Relaxed surfaces of Ti12Li8FB32 (R3m)

Miller indices refer to the conventional cell with roughly a = 6.0 Å, c = 47.1 Å. A slab's termination, or an adsorbate's site, needn't be the most stable one. Unless it was free, the lattice is the bulk crystal's, which may come from another functional.

A (0001) slab (32 B, 1 F, 8 Li and 12 Ti atoms), relaxed in r2SCAN with the first 24 atoms held:
53
Lattice="6.0525 0 0 -3.0262 5.2416 0 0 0 28.653" pbc="T T F"
B 1.513 0.874 12.094
B 4.539 0.874 12.094
B 0 1.747 12.094
B 3.026 1.747 12.093
B 0 3.494 12.094
B 3.026 3.494 12.094
B -1.513 4.368 12.094
B 1.513 4.368 12.094
Ti 0 0 13.706
Ti 3.026 0 13.703
Ti -1.513 2.621 13.703
Ti 1.513 2.621 13.703
B 1.513 0.873 15.314
B 4.54 0.873 15.314
B 0 1.748 15.313
B 3.026 1.747 15.313
B 0 3.494 15.312
B 3.026 3.495 15.314
B -1.513 4.368 15.313
B 1.513 4.368 15.313
Ti 0 0 16.924
Ti 3.026 0.005 16.921
Ti 1.518 2.618 16.921
Ti 4.535 2.618 16.921
Li 0 0 7.482
Li 3.026 0 7.483
Li -1.513 2.621 7.483
Li 1.513 2.621 7.483
B 1.513 0.874 8.898
B 4.539 0.874 8.898
B 0 1.747 8.898
B 3.026 1.747 8.899
B 0 3.494 8.898
B 3.026 3.494 8.898
B -1.513 4.368 8.898
B 1.513 4.368 8.898
Ti 0 0 10.479
Ti 3.026 0 10.48
Ti -1.513 2.621 10.48
Ti 1.513 2.621 10.48
B 0 3.494 18.421
B 1.518 0.876 18.545
B 4.534 0.876 18.545
B 0 1.747 18.495
B 3.026 3.489 18.545
B -1.513 4.368 18.495
B 1.513 4.368 18.495
B 3.026 1.747 18.57
Li 0 0 19.908
Li -1.324 2.73 20.117
Li 1.324 2.73 20.117
Li 0 5.023 20.117
F 0 3.494 21.236

A (10-17) slab (96 B, 3 F, 24 Li and 36 Ti atoms), relaxed in r2SCAN with the first 56 atoms held:
159
Lattice="6.0525 0 0 -3.0262 19.9455 0 0 0 26.7518" pbc="T T F"
B -1.509 10.36 11.121
B 1.509 10.36 11.121
F 0 14.161 11.491
B 0 18.952 12.195
B 3.026 18.957 12.196
B 1.513 3.137 12.307
B 4.54 3.137 12.307
B 0 7.287 12.403
B 3.026 7.287 12.403
Li -1.51 17.29 12.382
Li 1.51 17.29 12.382
B -1.512 11.404 12.526
B 1.512 11.404 12.526
Ti 0 1.334 12.601
Ti 3.026 1.33 12.604
Ti 1.513 5.479 12.7
Ti 4.539 5.479 12.7
Ti 0 9.625 12.793
Ti 3.026 9.631 12.795
Li -1.37 13.679 12.866
Li 1.37 13.679 12.866
B -1.517 19.493 12.884
B 1.517 19.493 12.884
B 0 3.673 12.997
B 3.026 3.672 12.997
B 1.514 7.824 13.093
B 4.539 7.824 13.093
B 3.026 11.971 13.197
B 0 11.894 13.251
B 1.51 0.615 14.262
B 4.542 0.615 14.262
B 0 4.743 14.378
B 3.026 4.744 14.377
Li 0 18.894 14.448
B 1.513 8.894 14.474
B 4.54 8.894 14.474
Li 3.026 18.799 14.526
B 0 13.01 14.594
B 3.026 13.049 14.566
Ti 1.513 2.937 14.674
Ti 4.539 2.937 14.674
Ti 0 7.086 14.77
Ti 3.026 7.089 14.769
B 0 1.151 14.949
Ti -1.518 11.237 14.87
Ti 1.518 11.237 14.87
B 3.026 1.146 14.958
B 1.513 5.28 15.067
B 4.539 5.28 15.067
Li 0 15.212 15.099
Li 3.026 15.438 15.132
B 0 9.429 15.164
B 3.026 9.43 15.162
B -1.517 13.574 15.261
B 1.517 13.574 15.261
F 3.026 17.375 15.631
B -1.509 19.834 8.244
B 1.509 19.834 8.244
B 0 3.984 8.349
B 3.026 3.985 8.349
B 0 15.758 8.273
B 3.026 15.944 8.262
Li -1.683 14.072 8.418
Li 1.683 14.072 8.418
B 1.513 8.042 8.506
B 4.539 8.042 8.506
Ti 0 18.146 8.486
Ti 3.026 18.204 8.481
Ti 1.516 2.32 8.595
Ti 4.536 2.32 8.595
B -1.509 16.31 8.58
B 1.509 16.31 8.58
B 0 0.489 8.737
B 3.026 0.485 8.739
Ti 0 6.424 8.68
Ti 3.026 6.423 8.681
Li -1.533 10.327 8.845
Li 1.533 10.327 8.845
B 1.513 4.589 8.851
B 4.54 4.589 8.851
B 0 8.667 9.045
B 3.026 8.66 9.055
F 3.026 12.956 9.07
B -1.513 17.414 10.071
B 1.513 17.414 10.071
B 0 1.565 10.202
B 3.026 1.562 10.202
B 1.513 5.675 10.312
B 4.539 5.675 10.312
B 0 9.834 10.409
B 3.026 9.8 10.43
Li 3.026 15.711 10.412
Li 0 15.626 10.49
Ti -1.512 19.715 10.563
Ti 1.512 19.715 10.563
Ti 0 3.879 10.665
Ti 3.026 3.879 10.665
Ti 1.513 8.015 10.765
Ti 4.54 8.015 10.765
Li 3.026 12.054 10.761
B 0 17.909 10.787
B 3.026 17.905 10.797
B 1.513 2.083 10.91
B 4.539 2.083 10.91
B 0 6.21 11.013
B 3.026 6.21 11.013
Li 0 12.193 11.009
B 0 2.227 16.349
B 3.026 2.234 16.347
B 1.513 6.358 16.458
B 4.539 6.358 16.458
Li 1.519 0.55 16.583
Li 4.533 0.55 16.583
B 0 10.485 16.56
B 3.026 10.484 16.56
Ti 0 4.549 16.709
Ti 3.026 4.55 16.708
B -1.514 14.597 16.681
B 1.514 14.597 16.681
Ti 1.513 8.689 16.804
Ti 4.54 8.689 16.804
Ti 0 12.802 16.904
Ti 3.026 12.794 16.898
Li -1.679 16.921 16.889
Li 1.679 16.921 16.889
B 1.514 2.772 17.051
B 4.539 2.772 17.051
B 0 6.895 17.157
B 3.026 6.895 17.157
B -1.513 11.009 17.266
B 1.513 11.009 17.266
B 3.026 15.046 17.434
B 0 15.12 17.38
B 1.513 3.914 18.424
B 4.539 3.914 18.424
Li 3.026 2.212 18.648
B 0 7.983 18.615
B 3.026 7.984 18.613
Li 0 2.215 18.651
B -1.514 12.087 18.719
B 1.514 12.087 18.719
Ti 1.513 6.149 18.793
Ti 4.54 6.149 18.793
Ti 0 10.254 18.876
Ti 3.026 10.251 18.877
B 0 16.19 18.871
B 3.026 16.176 18.869
B 0 4.533 18.967
B 3.026 4.532 18.969
Ti -1.508 14.349 18.99
Ti 1.508 14.349 18.99
B 1.513 8.59 19.116
B 4.54 8.59 19.116
B -1.512 16.703 19.128
B 1.512 16.703 19.128
Li 0 18.374 19.109
B 0 12.695 19.21
B 3.026 12.697 19.211
Li 3.026 18.36 19.256

A (01-18) slab (96 B, 3 F, 24 Li and 36 Ti atoms), relaxed in r2SCAN with the first 53 atoms held:
159
Lattice="6.0525 0 0 0 21.0622 0 0 0 25.6661" pbc="T T F"
B 1.51 10.124 11.271
B 4.542 10.124 11.271
B 0 14.249 11.43
B 3.026 14.249 11.429
Li 1.51 7.892 11.631
Li 4.542 7.892 11.631
B 1.513 18.397 11.606
B 4.54 18.397 11.606
Ti 0 11.89 11.672
Ti 3.026 11.886 11.668
B 0 1.487 11.786
B 3.026 1.452 11.752
Ti 1.513 16.033 11.844
Ti 4.539 16.033 11.844
B 0 9.548 11.924
B 3.026 9.538 11.921
Ti 0 20.183 12.015
Ti 3.026 20.182 12.021
Li 1.656 3.274 12.092
Li 4.396 3.274 12.092
B 1.513 13.67 12.083
B 4.539 13.67 12.083
F 3.026 4.714 12.313
B 0 17.817 12.258
B 3.026 17.818 12.259
B 1.509 0.9 12.429
B 4.543 0.9 12.429
B 0 8.381 13.231
B 3.026 8.382 13.236
B 1.513 12.51 13.39
B 4.54 12.51 13.39
Li 3.026 6.063 13.509
Li 0 6.157 13.588
Ti 1.513 10.147 13.629
Ti 4.539 10.147 13.629
B 0 16.658 13.565
B 3.026 16.657 13.566
B 1.512 20.773 13.715
B 4.541 20.773 13.715
Ti 0 14.296 13.806
Ti 3.026 14.294 13.804
B 1.517 7.805 13.889
B 4.536 7.805 13.889
Li 3.026 1.361 14.01
B 0 11.931 14.044
B 3.026 11.93 14.043
Ti 1.518 18.438 13.981
Ti 4.535 18.438 13.981
Li 0 1.37 14.238
B 1.513 16.079 14.22
B 4.54 16.079 14.22
B 0 20.151 14.329
B 3.026 20.218 14.395
B 1.513 13.77 7.491
B 4.539 13.77 7.491
B 0 17.822 7.603
B 3.026 17.822 7.604
Li 1.512 11.494 7.666
Li 4.541 11.494 7.666
B 1.517 0.864 7.775
B 4.536 0.864 7.775
Ti 0 15.369 7.772
Ti 3.026 15.371 7.772
B 0 13.112 7.99
B 3.026 13.114 7.988
Ti 1.516 19.466 7.953
Ti 4.537 19.466 7.953
Ti 0 2.477 8.122
Ti 3.026 2.526 8.122
B 0 4.762 8.089
B 1.512 17.186 8.065
B 4.54 17.186 8.065
B 0 0.228 8.228
B 3.026 0.23 8.229
B 3.026 4.959 8.152
Li 1.334 6.666 8.24
Li 4.718 6.666 8.24
B 1.516 4.382 8.38
B 4.536 4.382 8.38
F 0 7.921 8.492
B 0 11.858 9.271
B 3.026 11.861 9.27
Li 0 9.473 9.547
B 1.513 16.002 9.451
B 4.539 16.002 9.451
B 0 20.114 9.61
B 3.026 20.115 9.609
Li 3.026 9.643 9.679
Ti 1.513 13.634 9.746
Ti 4.54 13.634 9.746
B 1.512 3.144 9.759
B 4.54 3.144 9.759
B 1.509 11.273 9.934
B 4.544 11.273 9.934
Ti 0 17.77 9.92
Ti 3.026 17.771 9.92
Ti 1.509 0.815 10.088
Ti 4.543 0.815 10.088
B 0 15.419 10.113
B 3.026 15.419 10.113
Li 0 4.833 10.237
B 1.514 19.546 10.281
B 4.539 19.546 10.281
B 3.026 2.547 10.391
B 0 2.622 10.463
Li 3.026 4.84 10.456
B 1.517 6.667 15.212
B 4.535 6.667 15.212
B 0 10.783 15.368
B 3.026 10.784 15.369
Li 1.514 4.43 15.494
Li 4.539 4.43 15.494
B 1.514 14.909 15.536
B 4.539 14.909 15.536
Ti 0 8.456 15.556
Ti 3.026 8.459 15.565
Ti 1.513 12.56 15.728
Ti 4.54 12.56 15.728
B 0 19.026 15.688
B 3.026 19.077 15.727
B 0 6.138 15.886
B 3.026 6.127 15.906
Ti 0 16.691 15.902
Ti 3.026 16.698 15.904
B 1.513 10.218 16.041
B 4.539 10.218 16.041
Li 1.352 20.833 16.034
Li 4.7 20.833 16.034
B 0 14.326 16.197
B 3.026 14.327 16.198
B 1.511 18.477 16.376
B 4.541 18.477 16.376
F 0 1.106 16.517
B 0 4.94 17.301
Li 0 2.66 17.446
B 3.026 4.949 17.364
B 1.515 9.038 17.421
B 4.538 9.038 17.421
Ti 1.502 6.755 17.523
Ti 4.551 6.755 17.523
B 0 13.142 17.581
B 3.026 13.143 17.58
B 1.501 4.417 17.661
B 4.551 4.417 17.661
Ti 0 10.864 17.697
Ti 3.026 10.864 17.696
B 1.512 17.218 17.659
B 4.54 17.218 17.659
B 0 8.404 17.87
B 3.026 8.404 17.873
Ti 1.513 14.96 17.877
Ti 4.54 14.96 17.877
B 1.513 12.508 18.044
B 4.54 12.508 18.044
Li 0 18.83 17.971
Li 3.026 18.831 17.977
Li 3.026 2.936 18.101
B 0 16.558 18.157
B 3.026 16.561 18.158

A (11-20) slab (128 B, 4 F, 32 Li and 48 Ti atoms), relaxed in r2SCAN with the first 106 atoms held:
212
Lattice="10.4832 0 0 3.4944 15.7557 0 0 0 25.4351" pbc="T T F"
Ti 0 -0.001 10.376
B 1.748 1.606 10.376
B 3.494 1.606 10.376
B 6.989 1.606 10.376
B 8.736 1.608 10.376
Ti 5.247 3.214 10.376
Ti 10.483 3.218 10.376
B 3.494 4.726 10.376
B 1.749 4.784 10.376
B 6.989 4.832 10.376
B 8.731 4.82 10.376
Li 10.483 6.214 10.376
Li 5.076 6.372 10.376
F 3.494 7.596 10.376
Li 3.494 9.399 10.376
Li 8.74 9.522 10.376
B 6.989 10.945 10.376
B 10.483 10.949 10.376
B 5.238 10.952 10.376
B 12.234 10.954 10.376
Ti 3.494 12.538 10.376
Ti 8.736 12.533 10.376
B 5.241 14.143 10.376
B 6.989 14.143 10.376
B 10.483 14.142 10.376
B 12.23 14.143 10.376
Ti 8.736 15.752 10.376
Li 2.704 6.372 11.746
B 0.873 1.608 11.889
B 4.368 1.606 11.889
B 6.115 1.608 11.89
B 9.609 1.606 11.89
Ti 2.618 3.214 11.894
Ti 7.86 3.214 11.885
B 4.367 4.784 11.888
B 6.118 4.82 11.885
B 9.609 4.784 11.891
B 11.359 4.82 11.893
Li 6.113 9.522 11.892
Li 11.355 9.522 11.886
B 2.623 10.952 11.886
B 4.366 10.954 11.886
B 7.864 10.952 11.892
B 9.608 10.954 11.893
Ti 6.115 12.533 11.889
Ti 11.357 12.533 11.889
B 4.368 14.143 11.889
B 7.862 14.143 11.89
B 9.61 14.143 11.889
B 13.104 14.143 11.889
Ti 6.115 15.752 11.889
Ti 11.357 15.752 11.889
Li 7.945 6.372 12.033
Ti 5.242 -0.001 13.402
B 1.747 1.606 13.402
B 3.495 1.608 13.402
B 6.989 1.606 13.402
B 8.736 1.606 13.402
Ti 5.242 3.218 13.402
Ti 10.489 3.214 13.402
B 8.736 4.726 13.402
B 1.747 4.832 13.402
B 3.49 4.82 13.402
B 6.99 4.784 13.402
Li 5.242 6.214 13.402
Li 10.318 6.372 13.402
F 8.736 7.596 13.402
Li 8.736 9.399 13.402
Li 3.498 9.522 13.402
B 5.242 10.949 13.402
B 12.23 10.945 13.402
B 6.993 10.954 13.402
B 10.48 10.952 13.402
Ti 3.494 12.533 13.402
Ti 8.736 12.538 13.402
B 5.242 14.142 13.402
B 6.989 14.143 13.402
B 10.483 14.143 13.402
B 12.23 14.143 13.402
Ti 3.495 15.752 13.402
Li 7.945 6.372 14.772
B 0.873 1.608 14.916
B 4.368 1.606 14.916
B 6.115 1.608 14.915
B 9.609 1.606 14.915
Ti 2.618 3.214 14.911
Ti 7.86 3.214 14.92
B 4.367 4.784 14.917
B 6.118 4.82 14.92
B 9.609 4.784 14.914
B 11.359 4.82 14.911
Li 6.113 9.522 14.912
Li 11.355 9.522 14.919
B 2.623 10.952 14.919
B 4.366 10.954 14.919
B 7.864 10.952 14.912
B 9.608 10.954 14.912
Ti 6.115 12.533 14.916
Ti 11.357 12.533 14.916
B 4.368 14.143 14.916
B 7.862 14.143 14.915
B 9.61 14.143 14.916
B 13.104 14.143 14.916
Ti 6.115 15.752 14.915
Ti 11.357 15.752 14.916
Li 2.704 6.372 15.059
Li 5.266 6.032 7.077
Li 3.468 9.729 7.08
Ti 5.24 0.005 7.341
Ti 3.502 12.657 7.345
Ti 8.74 12.656 7.348
Ti 3.496 15.751 7.342
B 1.771 1.6 7.373
B 3.47 1.601 7.373
B 7.016 1.598 7.375
B 8.714 1.604 7.376
Ti 5.24 3.114 7.351
Ti 10.476 3.095 7.358
B 3.432 4.831 7.433
Li 10.402 6.416 7.447
Li 8.922 9.362 7.421
B 5.318 10.936 7.423
B 5.267 14.155 7.375
B 6.964 14.159 7.373
B 10.509 14.159 7.373
B 12.21 14.164 7.373
B 7.09 4.814 7.451
B 8.64 4.794 7.478
B 1.887 4.912 7.541
B 6.874 10.895 7.49
B 12.114 10.942 7.468
B 10.566 11.027 7.457
F 9.872 7.965 8.298
Ti 2.621 -0.001 8.839
Ti 7.864 0.001 8.842
B 6.113 1.599 8.848
B 4.382 4.777 8.831
B 6.105 4.817 8.828
B 9.624 4.766 8.827
B 11.343 4.805 8.825
Li 11.187 9.354 8.817
B 2.628 10.945 8.817
B 4.351 10.952 8.821
B 7.881 10.954 8.813
B 9.598 11.021 8.827
B 0.871 1.597 8.851
B 4.371 1.597 8.85
B 9.612 1.593 8.852
Ti 2.621 3.176 8.873
Ti 7.86 3.178 8.887
Li 7.923 6.32 8.899
Li 6.086 9.489 8.933
Ti 6.114 12.568 8.88
Ti 11.364 12.589 8.887
B 4.368 14.156 8.852
B 7.865 14.156 8.85
B 9.607 14.162 8.85
B 13.109 14.156 8.85
Li 2.748 6.382 9.068
B 1.751 1.593 16.441
B 3.493 1.59 16.44
B 6.993 1.596 16.444
B 8.735 1.598 16.443
Ti 5.253 3.168 16.409
Ti 10.482 3.182 16.407
Li 10.458 6.259 16.366
Li 5.078 6.389 16.381
F 3.457 7.573 16.429
Li 3.489 9.381 16.41
Li 8.735 9.509 16.396
Ti 3.492 12.58 16.405
Ti 8.734 12.571 16.4
B 5.244 14.157 16.44
B 6.986 14.157 16.439
B 10.485 14.158 16.44
B 12.226 14.157 16.441
Ti 3.493 15.754 16.449
Ti 8.737 15.75 16.447
B 3.485 4.694 16.471
B 1.763 4.771 16.477
B 7.003 4.822 16.462
B 8.723 4.81 16.457
B 5.252 10.96 16.475
B 6.975 10.958 16.475
B 10.494 10.96 16.475
B 12.216 10.962 16.475
B 4.467 4.766 17.817
B 6.013 4.838 17.823
B 11.241 4.849 17.795
Li 2.779 6.407 17.768
B 2.713 10.965 17.844
B 4.27 10.967 17.842
B 0.849 1.587 17.916
B 4.392 1.589 17.919
B 6.091 1.59 17.918
B 9.637 1.606 17.917
Ti 2.626 3.091 17.939
Ti 7.866 3.115 17.943
B 9.686 4.799 17.862
B 7.951 10.97 17.861
B 9.517 10.978 17.862
Ti 6.116 12.659 17.948
Ti 11.353 12.658 17.948
B 4.344 14.159 17.918
B 7.885 14.155 17.917
B 9.583 14.156 17.916
B 13.128 14.154 17.918
Ti 7.864 0.001 17.952
Ti 6.117 15.748 17.95
Li 7.874 6.068 18.166
Li 6.103 9.722 18.196
Li 11.342 9.72 18.196

A (01-15) slab (96 B, 3 F, 24 Li and 36 Ti atoms), relaxed in r2SCAN with the first 74 atoms held:
159
Lattice="6.0525 0 0 3.0262 18.0155 0 0 0 29.2199" pbc="T T F"
F 3.026 5.796 11.771
B 3.026 2.49 11.934
Li 1.656 4.342 11.869
Li 4.396 4.342 11.869
B 3.026 9.576 11.874
B 6.052 9.575 11.869
Ti 4.539 11.385 11.873
Ti 7.566 11.385 11.873
B 3.026 13.216 11.89
B 6.052 13.216 11.89
B 6.052 2.532 11.959
Li 3.026 7.373 12.645
B 4.536 9.156 12.637
B 7.569 9.156 12.637
Ti 3.026 0.272 12.704
Ti 6.052 0.272 12.698
B 1.509 2.098 12.715
B 4.543 2.098 12.715
Li 6.052 7.482 12.702
B 4.539 16.455 12.687
B 7.566 16.455 12.687
B 3.026 12.369 13.418
B 6.052 12.368 13.417
Ti 4.539 14.2 13.434
Ti 7.565 14.2 13.434
B 3.026 16.031 13.45
B 6.052 16.033 13.451
B 1.512 1.218 14.228
B 4.541 1.218 14.228
Li 3.026 2.893 14.157
B 1.516 8.308 14.161
B 4.536 8.308 14.161
Ti 3.026 10.118 14.168
Ti 6.052 10.114 14.165
B 4.539 11.946 14.182
B 7.566 11.946 14.182
Li 6.052 2.951 14.379
B 3.026 7.888 14.924
B 6.052 7.877 14.923
B 6.052 0.744 14.963
B 3.026 0.824 15.013
Li 1.516 6.208 14.999
Li 4.536 6.208 14.999
B 3.026 15.185 14.978
B 6.052 15.184 14.979
Ti 4.544 17.013 14.997
Ti 7.561 17.013 14.997
B 4.539 11.098 15.71
B 7.566 11.098 15.71
Ti 3.026 12.931 15.728
Ti 6.052 12.929 15.726
B 4.539 14.762 15.744
B 7.566 14.762 15.744
F 6.052 3.255 16.355
Li 1.37 1.801 16.453
Li 4.683 1.801 16.453
B 3.026 7.034 16.453
B 6.052 7.035 16.458
Ti 1.513 8.843 16.457
Ti 4.539 8.843 16.457
B 3.026 10.675 16.474
B 6.052 10.674 16.474
B 3.026 17.964 16.518
B 6.052 18.006 16.543
Li 6.052 4.831 17.23
B 1.51 6.614 17.221
B 4.543 6.614 17.221
Li 3.026 4.94 17.286
B 4.54 13.913 17.271
B 7.565 13.913 17.271
Ti 3.026 15.746 17.288
Ti 6.052 15.746 17.282
B 4.543 17.572 17.299
B 7.561 17.572 17.299
B 6.052 4.882 7.595
B 3.026 4.936 7.704
B 1.506 4.635 8.017
B 4.546 4.635 8.017
Ti 3.026 2.638 8.133
B 1.512 0.999 8.181
B 4.541 0.999 8.181
Ti 6.052 2.653 8.163
B 3.026 0.496 8.769
B 6.052 0.497 8.769
B 3.026 15.007 8.912
B 6.052 15.006 8.911
Ti 4.538 16.685 8.895
Ti 7.567 16.685 8.895
B 4.539 14.485 9.5
B 7.566 14.485 9.5
B 1.516 3.711 9.61
B 4.536 3.711 9.61
Ti 3.026 12.65 9.6
Ti 6.053 12.654 9.602
Li 6.053 5.464 9.652
B 4.54 11.022 9.666
B 7.565 11.022 9.666
Li 3.026 5.484 9.931
B 3.026 10.494 10.311
B 6.052 10.498 10.308
Ti 1.508 1.508 10.447
Ti 4.544 1.508 10.447
B 3.026 3.254 10.353
B 6.052 3.348 10.413
Li 1.51 8.836 10.359
Li 4.542 8.836 10.359
B 3.026 17.687 10.375
B 6.052 17.684 10.371
B 4.54 13.639 11.107
B 7.565 13.639 11.107
B 4.54 17.282 11.149
B 7.565 17.282 11.149
Ti 3.026 15.468 11.18
Ti 6.052 15.469 11.18
B 3.026 9.845 18.017
B 6.052 9.846 18.017
Ti 4.539 11.663 17.981
Ti 7.566 11.663 17.981
B 3.026 13.487 18.049
B 6.052 13.485 18.048
Ti 3.026 7.61 18.716
Ti 6.052 7.619 18.719
Li 3.026 0.396 18.753
Li 6.052 0.371 18.774
B 1.51 5.784 18.758
B 4.542 5.784 18.758
B 4.539 9.44 18.797
B 7.566 9.44 18.797
B 4.54 16.68 18.847
B 7.565 16.68 18.847
Li 1.512 3.609 19.448
Li 4.541 3.609 19.448
B 3.026 5.392 19.536
B 6.053 5.404 19.542
Ti 4.538 14.481 19.536
Ti 7.567 14.481 19.536
B 6.052 16.154 19.504
B 3.026 12.635 19.647
B 3.026 16.198 19.562
B 6.052 12.644 19.655
Ti 3.026 10.44 20.268
Ti 6.052 10.442 20.268
B 4.539 12.133 20.253
B 7.566 12.133 20.253
B 1.512 8.592 20.401
B 4.54 8.592 20.4
Ti 1.517 6.388 20.998
Ti 4.535 6.388 20.997
B 3.026 8.069 20.98
B 6.052 8.067 20.98
Li 4.745 17.272 21.088
Li 7.36 17.272 21.087
B 3.026 4.535 21.189
B 6.052 4.575 21.217
B 1.514 4.108 21.565
B 4.539 4.108 21.565
Li 3.026 2.229 21.721
Li 6.052 2.463 21.713
F 3.027 0.364 21.76

A (10-17) slab (96 B, 3 F, 24 Li and 36 Ti atoms), relaxed in r2SCAN with the first 53 atoms held:
159
Lattice="6.0525 0 0 -3.0262 19.9455 0 0 0 26.1102" pbc="T T F"
B -1.516 14.132 11.491
B 1.516 14.132 11.491
B 0 18.261 11.606
B 3.026 18.261 11.606
B 1.513 2.466 11.702
B 4.54 2.466 11.702
Li 0 12.466 11.676
B 0 6.582 11.822
B 3.026 6.621 11.794
Li 3.026 12.371 11.754
Ti -1.513 16.454 11.902
Ti 1.513 16.454 11.902
Ti 0 0.658 11.999
Ti 3.026 0.66 11.997
Ti 1.518 4.809 12.098
Ti 4.535 4.809 12.098
B 0 14.663 12.187
B 3.026 14.669 12.178
Li 0 8.784 12.327
B -1.513 18.797 12.295
B 1.513 18.797 12.295
B 0 3.001 12.392
B 3.026 3.002 12.391
Li 3.026 9.01 12.361
B 1.517 7.146 12.49
B 4.535 7.146 12.49
F 3.026 10.947 12.859
B 0 15.743 13.565
B 3.026 15.738 13.564
B -1.513 19.868 13.676
B 1.513 19.868 13.676
B 0 4.072 13.772
B 3.026 4.073 13.772
Li -1.516 14.076 13.751
Li 1.516 14.076 13.751
B 1.515 8.19 13.895
B 4.538 8.19 13.895
Ti 0 18.065 13.97
Ti 3.026 18.061 13.973
Ti 1.513 2.265 14.069
Ti 4.539 2.265 14.069
Ti 0 6.417 14.164
Ti 3.026 6.411 14.162
Li 1.656 10.465 14.235
Li 4.396 10.465 14.235
B -1.51 16.279 14.252
B 1.51 16.279 14.252
B 0 0.458 14.366
B 3.026 0.459 14.366
B 1.513 4.61 14.462
B 4.54 4.61 14.462
B 3.026 8.68 14.62
B 0 8.757 14.566
Li 3.026 9.642 6.791
B -1.498 11.011 7.489
B 1.498 11.011 7.489
Li 0 9.24 7.615
B 0 15.001 7.555
B 3.026 15.001 7.551
B -1.513 19.106 7.648
B 1.513 19.106 7.648
B 0 3.228 7.802
B 3.026 3.222 7.807
B 3.026 11.515 7.828
Ti -1.5 13.33 7.794
Ti 1.5 13.33 7.794
B 0 11.506 7.899
Ti 0 17.441 7.889
Ti 3.026 17.441 7.891
Ti 1.513 1.603 7.976
Ti 4.54 1.603 7.976
B -1.515 15.601 8.042
B 1.515 15.601 8.042
Li 3.026 5.459 8.146
B 0 19.711 8.15
Li 0 5.724 8.191
B 3.026 19.709 8.152
B 1.508 3.843 8.348
B 4.544 3.843 8.348
F 0 7.666 8.502
B 0 12.608 9.387
B 3.026 12.592 9.362
B -1.513 16.687 9.499
B 1.513 16.687 9.499
B 0 0.851 9.61
B 3.026 0.851 9.61
B 1.511 4.972 9.726
B 4.542 4.972 9.726
Li -1.507 10.879 9.657
Li 1.507 10.879 9.657
Ti 0 14.899 9.867
Ti 3.026 14.899 9.86
Ti -1.513 19.004 9.964
Ti 1.513 19.004 9.964
Ti 0 3.186 10.065
Ti 3.026 3.192 10.065
Li 1.369 7.235 10.067
Li 4.683 7.235 10.067
B -1.518 13.089 10.093
B 1.518 13.089 10.093
B 0 17.206 10.208
B 3.026 17.206 10.208
B 1.514 1.387 10.31
B 4.539 1.387 10.31
B 3.026 5.549 10.398
B 0 5.47 10.46
B -1.51 17.347 15.652
B 1.51 17.347 15.652
B 0 1.538 15.757
B 3.026 1.537 15.757
Li 3.026 15.659 15.818
B 1.514 5.664 15.861
B 4.539 5.664 15.861
B 0 9.787 15.953
B 3.026 9.776 15.967
Li 0 15.616 16.032
Ti -1.514 19.679 16.004
Ti 1.514 19.679 16.004
Ti 0 3.871 16.103
Ti 3.026 3.869 16.105
Ti 1.508 7.978 16.213
Ti 4.545 7.978 16.213
Li 0 12.006 16.198
Li 3.026 12.042 16.283
B 0 17.904 16.339
B 3.026 17.874 16.364
B 1.513 2.076 16.456
B 4.539 2.076 16.456
B 0 6.188 16.566
B 3.026 6.189 16.568
B -1.51 10.3 16.653
B 1.51 10.3 16.653
B 0 19.04 17.714
B 3.026 19.029 17.728
B 1.512 3.163 17.917
B 4.54 3.163 17.917
F 0 14.911 17.851
Li -1.48 17.343 17.934
Li 1.48 17.343 17.934
B 0 7.271 18.03
B 3.026 7.28 18.016
Ti 0 1.327 18.093
Ti 3.026 1.328 18.091
B -1.52 11.419 18.142
B 1.52 11.419 18.142
Ti 1.516 5.433 18.179
Ti 4.537 5.433 18.179
Li -1.349 13.689 18.234
Li 1.349 13.689 18.234
Ti 0 9.508 18.266
Ti 3.026 9.572 18.256
B -1.513 19.654 18.264
B 1.513 19.654 18.264
B 0 3.77 18.419
B 3.026 3.768 18.419
B 0 11.796 18.401
B 1.517 7.881 18.516
B 4.535 7.881 18.516
B 3.026 11.957 18.453
